Relaxed surfaces of BiIO4 (Pca21)

Miller indices refer to the conventional cell with roughly a = 5.7 Å, b = 11.0 Å, c = 5.8 Å. A slab's termination, or an adsorbate's site, needn't be the most stable one. Unless it was free, the lattice is the bulk crystal's, which may come from another functional.

A (010) slab (4 Bi, 4 I and 16 O atoms), relaxed in r2SCAN+rVV10:
24
Lattice="5.6207 0 0 0 5.7015 0 0 0 23.9662" pbc="T T F"
O 1.611 2.036 7.406
O 1.2 4.887 7.406
I 2.721 0.008 7.964
I 0.09 2.859 7.964
O 4.776 1.42 8.625
O 3.655 4.27 8.625
O 2.246 0.526 9.661
O 0.565 3.377 9.661
Bi 2.737 2.809 10.775
Bi 0.073 5.66 10.775
O 1.36 1.458 11.989
O 4.171 1.458 11.977
O 1.45 4.308 11.989
O 4.26 4.308 11.977
Bi 5.547 2.809 13.191
Bi 2.884 5.66 13.191
O 5.056 0.526 14.305
O 3.375 3.377 14.305
O 1.965 1.42 15.341
O 0.845 4.27 15.341
I 5.531 0.008 16.002
I 2.9 2.859 16.002
O 4.421 2.036 16.56
O 4.01 4.887 16.56
